Relaxed structures from a DFT study of Re at the coincidence interface of Mo(110) with Al-terminated α-Al2O3(0001)

They can include metastable forms and reference structures, such as a clean host or a free molecule. Learned potentials proposed many of the starting structures, and made any amorphous part.

A periodic cell (Al32Mo69O48Re), relaxed in r2SCAN with the first 27 atoms held:
150
Lattice="6.3667 5.1451 0 -5.4572 7.7176 0 0.1768 0.0924 24.0714" pbc="T T T"
O 5.239 6.445 20.442
O 1.099 3.025 20.467
O 3.167 4.872 20.519
O 0.704 5.77 20.513
O -1.648 6.896 20.548
O 0.429 8.667 20.546
O -2.083 9.647 20.523
O 0.149 11.355 20.457
O -1.373 4.248 20.568
O 2.981 7.551 20.59
O -4.165 8.044 20.561
O 2.474 10.257 20.609
Al -0.515 2.808 21.089
Al 4.003 3.462 21.083
Al -3.272 6.664 21.111
Al 1.34 7.282 21.09
Mo -1.256 5.036 23.339
Mo 3.264 7.663 23.337
Mo 2.335 2.534 23.378
Mo 1.412 5.126 23.393
Mo -4.881 7.73 23.399
Mo 2.358 10.253 23.37
Mo 4.191 5.142 23.454
Mo -2.11 7.685 23.47
Mo -0.348 10.283 23.501
Mo 0.545 7.733 23.584
Mo -0.367 2.527 23.663
Mo 1.307 1.15 1.521
Mo 3.082 3.735 1.488
Mo -2.378 3.751 1.501
Mo 0.387 3.764 1.546
Mo -3.252 6.308 1.481
Mo -0.543 6.297 1.532
Mo 2.194 6.32 1.506
Mo -1.46 8.904 1.546
Mo 1.311 8.887 1.542
Mo 0.392 11.457 1.495
Mo 4.891 6.287 1.572
Mo 2.191 2.45 3.762
Mo -0.537 2.453 3.758
Mo -1.454 5.021 3.752
Mo 1.283 5.02 3.755
Mo 4.011 5.019 3.753
Mo -5.077 7.595 3.761
Mo -2.355 7.59 3.763
Mo 0.373 7.595 3.765
Mo 3.097 7.604 3.769
Mo -0.54 10.173 3.757
Mo 2.191 10.173 3.757
Mo 1.27 1.157 5.977
Mo -2.36 3.733 5.99
Mo 0.37 3.737 5.989
Mo 3.106 3.741 5.996
Mo -3.267 6.309 5.988
Mo -0.531 6.315 5.989
Mo 2.191 6.306 5.984
Mo 4.909 6.301 5.987
Mo -1.459 8.885 5.992
Mo 1.27 8.881 6.004
Mo 0.373 11.443 5.99
Mo -0.547 2.439 8.207
Mo 2.214 2.456 8.216
Mo -1.449 5.023 8.21
Mo 1.284 5.034 8.215
Mo 4.003 5.012 8.193
Mo -5.119 7.583 8.215
Mo -2.359 7.593 8.211
Mo 0.375 7.602 8.191
Mo 3.095 7.577 8.234
Mo -0.541 10.166 8.24
Mo 2.176 10.159 8.225
Mo 1.195 1.102 10.369
Mo -2.362 3.728 10.412
Mo 0.445 3.76 10.384
Mo -3.24 6.34 10.415
Mo -0.521 6.346 10.431
Mo 2.208 6.255 10.384
Re 3.097 3.671 10.462
Mo 4.884 6.251 10.509
Mo -1.448 8.889 10.461
Mo 1.292 8.89 10.51
Mo 0.36 11.42 10.45
Mo 2.157 2.006 12.377
Mo -0.483 2.605 12.364
Mo -1.418 5.029 12.382
Mo 2.303 10.319 12.422
Al 2.978 7.685 12.855
Al 1.68 4.682 13.145
Al 6.073 5.12 13.157
Al -0.925 8.47 13.288
O 0.468 1.584 13.945
O 0.017 4.364 13.916
O 2.313 6.228 13.864
O 4.426 7.636 13.949
O 1.931 8.801 13.938
O 2.464 3.291 14.033
O -0.214 7.033 14.021
O -2.633 8.397 13.98
O 1.628 11.591 13.957
O 4.596 5.003 14.068
O -2.298 5.593 14.063
O -0.384 9.96 14.082
Al 4.082 3.509 14.921
Al -3.24 6.835 14.938
Al 1.283 7.366 14.97
Al -0.55 2.901 15.062
Al 3.796 6.204 15.25
Al 1.949 1.804 15.334
Al -0.84 5.696 15.285
Al 1.019 10.109 15.288
O 3.194 4.693 16.142
O 0.762 5.956 16.14
O -4.09 7.951 16.126
O 0.903 3.061 16.186
O -1.356 4.098 16.157
O 5.312 6.643 16.187
O -1.831 6.955 16.213
O 2.755 7.525 16.158
O 0.501 8.538 16.195
O -1.966 9.854 16.203
O 2.571 10.498 16.176
O 0.027 11.403 16.21
Al 3.421 9.09 17.041
Al 1.624 4.599 17.052
Al 6.16 5.227 17.052
Al -1.113 8.459 17.087
Al -0.444 2.841 17.621
Al 4.102 3.478 17.552
Al -3.18 6.686 17.577
Al 1.367 7.35 17.571
O 0.416 1.426 18.339
O 0.221 4.396 18.346
O 4.765 5.028 18.326
O 2.483 3.383 18.354
O -2.338 5.303 18.396
O 2.224 5.962 18.361
O -0.251 7.218 18.382
O 4.297 7.894 18.379
O -2.521 8.234 18.373
O 2.048 8.878 18.381
O -0.517 9.781 18.369
O 1.58 11.723 18.379
Al 1.914 1.764 19.394
Al -0.791 5.646 19.41
Al 3.762 6.285 19.382
Al 1.004 10.112 19.411
Al 1.652 4.524 19.628
Al 6.168 5.149 19.634
Al -1.102 8.386 19.675
Al 3.474 9.051 19.674

A periodic cell (Al32Mo69O48Re), relaxed in r2SCAN with the first 27 atoms held:
150
Lattice="6.3667 5.1451 0 -5.4572 7.7176 0 0.1768 0.0924 24.0714" pbc="T T T"
O 5.239 6.445 20.442
O 1.099 3.025 20.467
O 3.167 4.872 20.519
O 0.704 5.77 20.513
O -1.648 6.896 20.548
O 0.429 8.667 20.546
O -2.083 9.647 20.523
O 0.149 11.355 20.457
O -1.373 4.248 20.568
O 2.981 7.551 20.59
O -4.165 8.044 20.561
O 2.474 10.257 20.609
Al -0.515 2.808 21.089
Al 4.003 3.462 21.083
Al -3.272 6.664 21.111
Al 1.34 7.282 21.09
Mo -1.256 5.036 23.339
Mo 3.264 7.663 23.337
Mo 2.335 2.534 23.378
Mo 1.412 5.126 23.393
Mo -4.881 7.73 23.399
Mo 2.358 10.253 23.37
Mo 4.191 5.142 23.454
Mo -2.11 7.685 23.47
Mo -0.348 10.283 23.501
Mo 0.545 7.733 23.584
Mo -0.367 2.527 23.663
Mo 1.305 1.145 1.52
Mo -2.38 3.746 1.5
Mo 3.082 3.73 1.487
Mo 0.385 3.759 1.545
Mo -3.254 6.303 1.478
Mo -0.545 6.292 1.53
Mo 2.192 6.315 1.504
Mo -1.462 8.899 1.545
Mo 1.309 8.883 1.54
Mo 0.391 11.453 1.494
Mo 4.89 6.282 1.569
Mo -0.538 2.445 3.758
Mo 2.189 2.441 3.761
Mo -1.456 5.013 3.75
Mo 1.282 5.013 3.753
Mo 4.009 5.01 3.752
Mo -5.079 7.585 3.758
Mo -2.357 7.583 3.761
Mo 0.371 7.586 3.763
Mo 3.096 7.596 3.766
Mo -0.542 10.164 3.755
Mo 2.189 10.164 3.755
Mo 1.27 1.147 5.978
Mo -2.363 3.72 5.986
Mo 0.367 3.727 5.983
Mo 3.106 3.728 5.992
Mo -3.269 6.296 5.987
Mo -0.536 6.303 5.984
Mo 2.186 6.292 5.981
Mo 4.908 6.288 5.984
Mo -1.46 8.871 5.987
Mo 1.269 8.866 6
Mo 0.372 11.428 5.986
Mo -0.549 2.426 8.201
Mo 2.207 2.437 8.208
Mo -1.451 5.009 8.209
Mo 1.287 5.027 8.204
Mo 3.996 4.986 8.185
Mo -5.125 7.567 8.211
Mo -2.364 7.573 8.206
Mo 0.369 7.587 8.187
Mo 3.098 7.562 8.23
Mo -0.543 10.143 8.234
Mo 2.176 10.139 8.217
Mo 1.201 1.084 10.355
Mo -2.366 3.707 10.4
Mo 0.442 3.739 10.381
Mo -3.239 6.31 10.415
Mo -0.536 6.322 10.447
Mo 2.188 6.253 10.379
Mo 0.385 11.409 10.435
Mo 3.1 3.671 10.486
Mo 4.887 6.241 10.513
Mo -1.473 8.866 10.466
Mo 1.282 8.867 10.507
Re -0.518 2.516 12.309
Mo 2.094 1.971 12.392
Mo -1.431 4.967 12.391
Mo 2.297 10.3 12.425
Al 2.948 7.673 12.845
Al 6.041 5.069 13.141
Al 1.668 4.683 13.173
Al -0.939 8.483 13.287
O 0.425 1.574 13.917
O 2.313 6.235 13.885
O 4.431 7.66 13.907
O 1.931 8.807 13.946
O 2.446 3.276 14.047
O 0.02 4.417 13.962
O -2.294 5.611 14.049
O -0.214 7.064 14.036
O -2.65 8.403 13.987
O 1.622 11.58 13.961
O 4.575 5.001 14.069
O -0.392 9.967 14.088
Al 4.07 3.507 14.927
Al -3.244 6.837 14.938
Al -0.555 2.922 15.045
Al 1.28 7.381 14.98
Al 1.952 1.811 15.349
Al -0.831 5.708 15.275
Al 3.785 6.201 15.258
Al 1.015 10.118 15.29
O 3.185 4.693 16.147
O -4.099 7.959 16.119
O 0.896 3.063 16.184
O -1.363 4.105 16.154
O 0.761 5.973 16.156
O 5.306 6.651 16.173
O -1.835 6.96 16.213
O 2.759 7.533 16.157
O 0.503 8.55 16.205
O -1.966 9.857 16.212
O 2.57 10.506 16.176
O 0.021 11.41 16.212
Al 6.155 5.234 17.049
Al 3.419 9.095 17.041
Al 1.617 4.604 17.056
Al -1.113 8.46 17.09
Al -0.449 2.844 17.614
Al 4.101 3.48 17.558
Al -3.18 6.687 17.578
Al 1.365 7.352 17.574
O 0.413 1.43 18.334
O 0.218 4.397 18.345
O 4.763 5.033 18.325
O 2.48 3.385 18.355
O -2.338 5.305 18.397
O 2.224 5.964 18.364
O -0.254 7.221 18.385
O 4.296 7.896 18.378
O -2.523 8.235 18.374
O 2.048 8.88 18.382
O -0.518 9.784 18.373
O 1.578 11.726 18.378
Al 1.912 1.765 19.394
Al -0.792 5.647 19.411
Al 3.762 6.287 19.384
Al 1.004 10.112 19.413
Al 1.651 4.524 19.63
Al 6.167 5.149 19.634
Al -1.103 8.387 19.677
Al 3.474 9.051 19.674

A slab (Al32Mo69O48Re), relaxed in r2SCAN with the first 27 atoms held:
150
Lattice="6.3667 5.1451 0 -5.4572 7.7176 0 0 0 35.6" pbc="T T F"
O 1.099 3.025 13.116
O 5.239 6.445 13.091
O 0.149 11.355 13.106
O -1.373 4.248 13.217
O 3.167 4.872 13.168
O 0.704 5.77 13.162
O -1.648 6.896 13.197
O 2.981 7.551 13.239
O -4.165 8.044 13.21
O 0.429 8.667 13.195
O -2.083 9.647 13.171
O 2.474 10.257 13.258
Al -0.515 2.808 13.738
Al 4.003 3.462 13.732
Al 1.34 7.282 13.739
Al -3.272 6.664 13.76
Mo 2.335 2.534 16.026
Mo -1.256 5.036 15.988
Mo 1.412 5.126 16.042
Mo -4.881 7.73 16.048
Mo 3.264 7.663 15.986
Mo 2.358 10.253 16.019
Mo 4.191 5.142 16.103
Mo -2.11 7.685 16.119
Mo 0.545 7.733 16.233
Mo -0.348 10.283 16.15
Mo -0.367 2.527 16.312
Al 1.684 4.624 6.509
Al 6.235 5.263 6.499
Al -1.048 8.481 6.503
Al 3.499 9.127 6.513
O 2.569 3.195 6.646
O 0.497 1.675 6.663
O 0.028 4.401 6.685
O 4.578 5.043 6.675
O -2.232 5.535 6.675
O 2.314 6.181 6.668
O -0.164 7.057 6.664
O 4.385 7.702 6.652
O -2.702 8.254 6.682
O 1.844 8.899 6.693
O -0.41 10.033 6.668
O 1.659 11.553 6.658
Al 4.071 3.538 7.547
Al -0.478 2.894 7.552
Al -3.207 6.753 7.562
Al 1.34 7.395 7.565
Al 1.954 1.799 7.813
Al -0.776 5.657 7.824
Al 3.773 6.303 7.812
Al 1.044 10.157 7.825
O 0.932 3.061 8.834
O -1.36 4.055 8.81
O 3.187 4.698 8.788
O 0.764 5.972 8.831
O 5.309 6.618 8.819
O -4.088 7.907 8.8
O 0.462 8.551 8.821
O -1.965 9.823 8.825
O 2.582 10.464 8.842
O 0.022 11.415 8.838
O -1.801 6.913 8.855
O 2.75 7.563 8.852
Al 1.613 4.588 9.693
Al 6.155 5.235 9.693
Al -1.127 8.442 9.714
Al 3.43 9.085 9.72
Al -0.458 2.836 10.156
Al 4.092 3.468 10.152
Al -3.196 6.685 10.168
Al 1.35 7.338 10.167
O 0.399 1.43 10.992
O 2.493 3.373 11.014
O 0.218 4.382 11.002
O 4.761 5.015 10.981
O 2.218 5.961 11.027
O -0.249 7.217 11.049
O 4.309 7.889 11.042
O -2.524 8.224 11.027
O -0.529 9.782 11.023
O 1.581 11.708 11.043
O -2.349 5.306 11.06
O 2.038 8.868 11.051
Al 1.915 1.78 11.989
Al -0.788 5.644 12.014
Al 3.77 6.29 11.987
Al 1.005 10.122 12.014
Al 1.652 4.527 12.254
Al 6.171 5.154 12.259
Al -1.102 8.386 12.297
Al 3.473 9.05 12.307
Mo 1.486 1.243 18.243
Mo -2.201 3.845 18.224
Mo 3.26 3.832 18.205
Mo -3.076 6.401 18.2
Mo 2.372 6.41 18.225
Mo 0.568 11.55 18.218
Mo 0.563 3.855 18.264
Mo -0.367 6.393 18.251
Mo 5.072 6.382 18.287
Mo -1.284 9 18.266
Mo 1.491 8.98 18.256
Mo -0.355 2.547 20.478
Mo 2.371 2.546 20.485
Mo -1.277 5.118 20.467
Mo 1.462 5.116 20.474
Mo 4.189 5.116 20.478
Mo -4.897 7.691 20.48
Mo -2.175 7.689 20.485
Mo 0.553 7.691 20.483
Mo 3.278 7.697 20.485
Mo -0.361 10.27 20.466
Mo 2.369 10.271 20.476
Mo 1.454 1.254 22.706
Mo -2.179 3.826 22.698
Mo 0.55 3.837 22.704
Mo 3.289 3.835 22.711
Mo -3.08 6.408 22.704
Mo -0.352 6.412 22.7
Mo 2.369 6.404 22.7
Mo 5.096 6.398 22.707
Mo -1.279 8.984 22.714
Mo 1.451 8.983 22.71
Mo 0.562 11.544 22.714
Mo -0.353 2.548 24.932
Mo 2.366 2.551 24.947
Mo -1.272 5.117 24.921
Mo 1.473 5.143 24.935
Mo 4.192 5.119 24.909
Mo -4.918 7.677 24.938
Mo -2.162 7.705 24.933
Mo 0.548 7.699 24.894
Mo 3.267 7.67 24.941
Mo 2.375 10.256 24.943
Mo -0.36 10.266 24.971
Mo 3.261 3.822 27.14
Re -0.401 6.394 27.088
Mo 2.346 6.41 27.065
Mo 5.14 6.419 27.128
Mo -1.263 8.917 27.139
Mo 0.543 11.563 27.127
Mo 1.497 1.259 27.189
Mo -2.182 3.805 27.177
Mo 0.562 3.867 27.173
Mo -3.12 6.404 27.176
Mo 1.474 8.981 27.153
Mo 2.267 2.586 29.044
Mo 2.487 10.269 29.041
Mo -0.287 2.621 29.091
Mo -1.297 5.098 29.066

A slab (Al32Mo69O48Re), relaxed in r2SCAN with the first 27 atoms held:
150
Lattice="6.3667 5.1451 0 -5.4572 7.7176 0 0 0 35.6" pbc="T T F"
O 1.099 3.025 13.116
O 5.239 6.445 13.091
O 0.149 11.355 13.106
O -1.373 4.248 13.217
O 3.167 4.872 13.168
O 0.704 5.77 13.162
O -1.648 6.896 13.197
O 2.981 7.551 13.239
O -4.165 8.044 13.21
O 0.429 8.667 13.195
O -2.083 9.647 13.171
O 2.474 10.257 13.258
Al -0.515 2.808 13.738
Al 4.003 3.462 13.732
Al 1.34 7.282 13.739
Al -3.272 6.664 13.76
Mo 2.335 2.534 16.026
Mo -1.256 5.036 15.988
Mo 1.412 5.126 16.042
Mo -4.881 7.73 16.048
Mo 3.264 7.663 15.986
Mo 2.358 10.253 16.019
Mo 4.191 5.142 16.103
Mo -2.11 7.685 16.119
Mo 0.545 7.733 16.233
Mo -0.348 10.283 16.15
Mo -0.367 2.527 16.312
Al 1.684 4.624 6.51
Al 6.235 5.263 6.5
Al -1.048 8.481 6.503
Al 3.499 9.127 6.514
O 2.569 3.195 6.646
O 0.497 1.675 6.664
O 0.028 4.401 6.686
O 4.578 5.042 6.675
O -2.232 5.535 6.676
O 2.314 6.181 6.669
O -0.164 7.057 6.665
O 4.385 7.702 6.652
O -2.702 8.254 6.683
O 1.844 8.899 6.693
O -0.41 10.032 6.669
O 1.659 11.553 6.659
Al 4.071 3.538 7.547
Al -0.478 2.894 7.553
Al -3.207 6.753 7.562
Al 1.34 7.395 7.565
Al 1.954 1.799 7.813
Al -0.776 5.657 7.824
Al 3.773 6.303 7.813
Al 1.044 10.157 7.825
O 0.932 3.061 8.834
O -1.36 4.055 8.811
O 3.187 4.698 8.788
O 0.764 5.972 8.831
O 5.309 6.618 8.82
O -4.088 7.907 8.801
O 0.462 8.551 8.822
O -1.965 9.823 8.825
O 2.582 10.464 8.842
O 0.022 11.415 8.838
O -1.801 6.913 8.855
O 2.75 7.563 8.852
Al 1.613 4.588 9.694
Al 6.155 5.235 9.693
Al -1.126 8.442 9.714
Al 3.43 9.085 9.72
Al -0.458 2.836 10.157
Al 4.092 3.468 10.152
Al -3.196 6.685 10.169
Al 1.35 7.338 10.168
O 0.399 1.43 10.992
O 2.493 3.373 11.015
O 0.218 4.382 11.002
O 4.761 5.015 10.981
O 2.218 5.961 11.027
O -0.249 7.217 11.049
O 4.309 7.889 11.043
O -2.524 8.224 11.027
O -0.529 9.782 11.023
O 1.581 11.708 11.044
O -2.349 5.306 11.06
O 2.038 8.868 11.052
Al 1.915 1.78 11.989
Al -0.788 5.644 12.014
Al 3.77 6.29 11.987
Al 1.005 10.122 12.015
Al 1.652 4.528 12.254
Al 6.171 5.154 12.259
Al -1.102 8.386 12.297
Al 3.473 9.05 12.308
Mo 1.487 1.243 18.243
Mo -2.2 3.845 18.224
Mo 3.262 3.831 18.205
Mo -3.074 6.401 18.2
Mo 2.373 6.41 18.225
Mo 0.569 11.549 18.218
Mo 0.564 3.854 18.264
Mo -0.365 6.392 18.252
Mo 5.074 6.382 18.287
Mo -1.282 8.999 18.266
Mo 1.492 8.979 18.256
Mo -0.354 2.547 20.477
Mo 2.374 2.544 20.483
Mo -1.273 5.117 20.469
Mo 1.464 5.115 20.474
Mo 4.192 5.115 20.476
Mo -4.894 7.689 20.479
Mo -2.172 7.686 20.485
Mo 0.555 7.69 20.485
Mo 3.28 7.697 20.486
Mo -0.357 10.267 20.466
Mo 2.374 10.269 20.477
Mo 1.456 1.251 22.698
Mo -2.174 3.827 22.704
Mo 0.555 3.835 22.704
Mo 3.294 3.832 22.704
Mo -3.076 6.405 22.706
Mo -0.347 6.409 22.706
Mo 2.372 6.402 22.7
Mo 5.1 6.399 22.703
Mo -1.275 8.981 22.717
Mo 1.454 8.979 22.717
Mo 0.568 11.541 22.711
Mo -0.349 2.545 24.933
Mo 2.371 2.55 24.94
Mo -1.267 5.114 24.931
Mo 1.481 5.137 24.935
Mo 4.205 5.12 24.888
Mo -4.91 7.678 24.938
Mo -2.159 7.703 24.933
Mo 0.551 7.692 24.911
Mo 3.27 7.665 24.942
Mo 2.377 10.258 24.945
Mo -0.354 10.267 24.965
Re 3.277 3.827 27.093
Mo -0.388 6.387 27.121
Mo 2.381 6.379 27.068
Mo 5.136 6.409 27.136
Mo -1.263 8.948 27.139
Mo 1.48 8.991 27.148
Mo 0.524 11.567 27.132
Mo 1.508 1.265 27.188
Mo -2.184 3.797 27.176
Mo 0.561 3.852 27.182
Mo -3.111 6.408 27.187
Mo 2.364 2.607 29
Mo 2.491 10.243 29.046
Mo -0.319 2.625 29.087
Mo -1.32 5.047 29.096

A slab (Al32Mo69O48Re), relaxed in r2SCAN with the first 27 atoms held:
150
Lattice="6.3667 5.1451 0 -5.4572 7.7176 0 0 0 35.6" pbc="T T F"
O 1.099 3.025 13.116
O 5.239 6.445 13.091
O 0.149 11.355 13.106
O -1.373 4.248 13.217
O 3.167 4.872 13.168
O 0.704 5.77 13.162
O -1.648 6.896 13.197
O 2.981 7.551 13.239
O -4.165 8.044 13.21
O 0.429 8.667 13.195
O -2.083 9.647 13.171
O 2.474 10.257 13.258
Al -0.515 2.808 13.738
Al 4.003 3.462 13.732
Al 1.34 7.282 13.739
Al -3.272 6.664 13.76
Mo 2.335 2.534 16.026
Mo -1.256 5.036 15.988
Mo 1.412 5.126 16.042
Mo -4.881 7.73 16.048
Mo 3.264 7.663 15.986
Mo 2.358 10.253 16.019
Mo 4.191 5.142 16.103
Mo -2.11 7.685 16.119
Mo 0.545 7.733 16.233
Mo -0.348 10.283 16.15
Mo -0.367 2.527 16.312
Al 1.684 4.624 6.51
Al 6.235 5.263 6.5
Al -1.048 8.481 6.503
Al 3.499 9.127 6.513
O 2.569 3.195 6.646
O 0.497 1.675 6.663
O 0.028 4.401 6.686
O 4.578 5.042 6.675
O -2.232 5.535 6.676
O 2.314 6.181 6.668
O -0.164 7.057 6.664
O 4.385 7.702 6.652
O -2.702 8.254 6.683
O 1.844 8.899 6.693
O -0.41 10.033 6.669
O 1.659 11.553 6.659
Al 4.071 3.538 7.547
Al -0.478 2.894 7.553
Al -3.207 6.753 7.562
Al 1.34 7.395 7.565
Al 1.954 1.799 7.813
Al -0.776 5.657 7.824
Al 3.773 6.303 7.813
Al 1.044 10.157 7.825
O 0.932 3.061 8.834
O -1.36 4.055 8.811
O 3.187 4.698 8.788
O 0.764 5.971 8.831
O 5.309 6.618 8.82
O -4.088 7.907 8.801
O 0.462 8.551 8.822
O -1.965 9.823 8.825
O 2.582 10.464 8.842
O 0.022 11.415 8.838
O -1.801 6.913 8.855
O 2.75 7.563 8.852
Al 1.613 4.588 9.694
Al 6.155 5.235 9.693
Al -1.127 8.442 9.714
Al 3.429 9.085 9.72
Al -0.458 2.836 10.157
Al 4.092 3.468 10.152
Al -3.196 6.685 10.169
Al 1.35 7.338 10.168
O 0.399 1.43 10.992
O 2.493 3.373 11.015
O 0.218 4.382 11.002
O 4.761 5.015 10.981
O 2.218 5.961 11.027
O -0.249 7.217 11.049
O 4.309 7.889 11.042
O -2.524 8.224 11.027
O -0.529 9.782 11.023
O 1.581 11.708 11.043
O -2.349 5.306 11.06
O 2.038 8.868 11.052
Al 1.915 1.78 11.989
Al -0.788 5.644 12.014
Al 3.77 6.29 11.987
Al 1.005 10.122 12.015
Al 1.652 4.527 12.254
Al 6.171 5.154 12.259
Al -1.102 8.386 12.297
Al 3.473 9.05 12.308
Mo 1.487 1.244 18.243
Mo -2.2 3.846 18.224
Mo 3.261 3.833 18.205
Mo -3.074 6.402 18.2
Mo 2.373 6.411 18.226
Mo 0.569 11.551 18.218
Mo 0.565 3.856 18.264
Mo -0.365 6.393 18.251
Mo 5.074 6.383 18.287
Mo -1.282 9.001 18.266
Mo 1.492 8.981 18.255
Mo -0.354 2.55 20.479
Mo 2.373 2.548 20.485
Mo -1.273 5.12 20.468
Mo 1.465 5.118 20.475
Mo 4.192 5.118 20.477
Mo -4.895 7.692 20.479
Mo -2.172 7.691 20.484
Mo 0.556 7.693 20.484
Mo 3.283 7.698 20.485
Mo -0.359 10.272 20.465
Mo 2.373 10.273 20.475
Mo 1.457 1.259 22.703
Mo -2.173 3.831 22.704
Mo 0.554 3.84 22.706
Mo 3.294 3.837 22.711
Mo -3.078 6.409 22.699
Mo -0.347 6.415 22.701
Mo 2.375 6.406 22.701
Mo 5.102 6.399 22.71
Mo -1.276 8.988 22.712
Mo 1.454 8.982 22.707
Mo 0.568 11.546 22.715
Mo -0.347 2.547 24.936
Mo -1.268 5.123 24.921
Mo 1.478 5.146 24.937
Mo 4.198 5.115 24.909
Mo -4.908 7.679 24.932
Mo -2.158 7.716 24.924
Mo 0.555 7.704 24.9
Mo 3.272 7.673 24.94
Mo 2.388 10.268 24.945
Mo 2.365 2.553 24.953
Mo -0.354 10.271 24.968
Mo 3.249 3.814 27.145
Re -3.104 6.414 27.135
Mo -0.396 6.412 27.108
Mo 2.376 6.419 27.066
Mo 5.144 6.409 27.123
Mo -1.263 8.951 27.133
Mo 1.479 8.994 27.15
Mo 0.551 11.566 27.116
Mo 1.511 1.233 27.224
Mo -2.182 3.811 27.177
Mo 0.55 3.876 27.169
Mo 2.498 10.312 29.032
Mo -0.308 2.623 29.086
Mo 2.237 2.603 29.061
Mo -1.335 5.092 29.079

A slab (Al32Mo69O48Re), relaxed in r2SCAN with the first 27 atoms held:
150
Lattice="6.3667 5.1451 0 -5.4572 7.7176 0 0 0 35.6" pbc="T T F"
O 1.099 3.025 13.116
O 5.239 6.445 13.091
O 0.149 11.355 13.106
O -1.373 4.248 13.217
O 3.167 4.872 13.168
O 0.704 5.77 13.162
O -1.648 6.896 13.197
O 2.981 7.551 13.239
O -4.165 8.044 13.21
O 0.429 8.667 13.195
O -2.083 9.647 13.171
O 2.474 10.257 13.258
Al -0.515 2.808 13.738
Al 4.003 3.462 13.732
Al 1.34 7.282 13.739
Al -3.272 6.664 13.76
Mo 2.335 2.534 16.026
Mo -1.256 5.036 15.988
Mo 1.412 5.126 16.042
Mo -4.881 7.73 16.048
Mo 3.264 7.663 15.986
Mo 2.358 10.253 16.019
Mo 4.191 5.142 16.103
Mo -2.11 7.685 16.119
Mo 0.545 7.733 16.233
Mo -0.348 10.283 16.15
Mo -0.367 2.527 16.312
Al 1.685 4.624 6.51
Al 6.235 5.263 6.5
Al -1.048 8.481 6.504
Al 3.499 9.127 6.514
O 2.569 3.195 6.646
O 0.497 1.675 6.664
O 0.028 4.401 6.686
O 4.578 5.042 6.676
O -2.232 5.535 6.676
O 2.314 6.181 6.669
O -0.164 7.057 6.665
O 4.385 7.702 6.652
O -2.702 8.254 6.683
O 1.844 8.899 6.694
O -0.41 10.033 6.669
O 1.659 11.553 6.659
Al 4.071 3.538 7.548
Al -0.478 2.894 7.553
Al -3.207 6.753 7.563
Al 1.34 7.395 7.566
Al 1.954 1.799 7.814
Al -0.776 5.657 7.825
Al 3.773 6.303 7.813
Al 1.044 10.157 7.826
O 0.932 3.06 8.835
O -1.36 4.055 8.811
O 3.187 4.698 8.788
O 0.764 5.971 8.831
O 5.309 6.617 8.82
O -4.088 7.906 8.801
O 0.462 8.551 8.822
O -1.965 9.823 8.826
O 2.582 10.464 8.843
O 0.022 11.415 8.839
O -1.8 6.913 8.856
O 2.75 7.563 8.853
Al 1.613 4.587 9.694
Al 6.154 5.235 9.693
Al -1.126 8.442 9.715
Al 3.43 9.084 9.72
Al -0.458 2.836 10.157
Al 4.092 3.468 10.153
Al -3.196 6.685 10.169
Al 1.35 7.338 10.168
O 0.399 1.43 10.992
O 2.493 3.373 11.015
O 0.218 4.381 11.002
O 4.761 5.015 10.982
O 2.218 5.961 11.027
O -0.249 7.217 11.05
O 4.309 7.889 11.043
O -2.524 8.224 11.027
O -0.529 9.782 11.023
O 1.581 11.708 11.044
O -2.349 5.306 11.06
O 2.038 8.868 11.052
Al 1.915 1.78 11.989
Al -0.788 5.644 12.014
Al 3.77 6.29 11.987
Al 1.005 10.122 12.015
Al 1.652 4.527 12.254
Al 6.171 5.154 12.259
Al -1.102 8.386 12.297
Al 3.473 9.05 12.308
Mo 1.487 1.244 18.243
Mo -2.2 3.846 18.225
Mo 3.261 3.832 18.204
Mo -3.075 6.401 18.2
Mo 2.373 6.41 18.225
Mo 0.569 11.55 18.218
Mo 0.564 3.855 18.264
Mo -0.365 6.392 18.251
Mo 5.073 6.382 18.288
Mo -1.283 9 18.266
Mo 1.492 8.979 18.256
Mo -0.354 2.548 20.479
Mo 2.373 2.545 20.484
Mo -1.274 5.117 20.468
Mo 1.464 5.116 20.476
Mo 4.19 5.117 20.476
Mo -4.897 7.691 20.479
Mo -2.173 7.688 20.483
Mo 0.555 7.691 20.484
Mo 3.28 7.697 20.487
Mo -0.358 10.269 20.465
Mo 2.373 10.271 20.476
Mo 1.457 1.255 22.701
Mo -2.174 3.828 22.704
Mo 0.552 3.837 22.705
Mo 3.293 3.835 22.71
Mo -3.079 6.403 22.7
Mo -0.35 6.412 22.704
Mo 2.369 6.405 22.704
Mo 5.097 6.4 22.709
Mo -1.276 8.981 22.712
Mo 1.453 8.981 22.715
Mo 0.568 11.546 22.706
Mo -0.348 2.547 24.931
Mo 2.365 2.551 24.932
Mo -1.265 5.122 24.934
Mo 1.476 5.144 24.947
Mo 4.197 5.117 24.9
Mo -4.915 7.672 24.934
Mo -2.164 7.701 24.926
Mo 0.553 7.694 24.901
Mo 3.267 7.675 24.948
Mo 2.38 10.258 24.948
Mo -0.355 10.267 24.962
Mo 3.276 3.815 27.132
Mo -0.394 6.422 27.142
Mo 2.369 6.411 27.068
Mo 5.139 6.409 27.128
Re -1.262 8.943 27.06
Mo 0.552 11.562 27.124
Mo 1.502 1.254 27.169
Mo -2.162 3.804 27.177
Mo 0.572 3.849 27.185
Mo -3.104 6.405 27.196
Mo 1.467 8.994 27.165
Mo 2.348 2.528 29.007
Mo -0.282 2.588 29.086
Mo -1.305 5.038 29.099
Mo 2.504 10.232 29.056
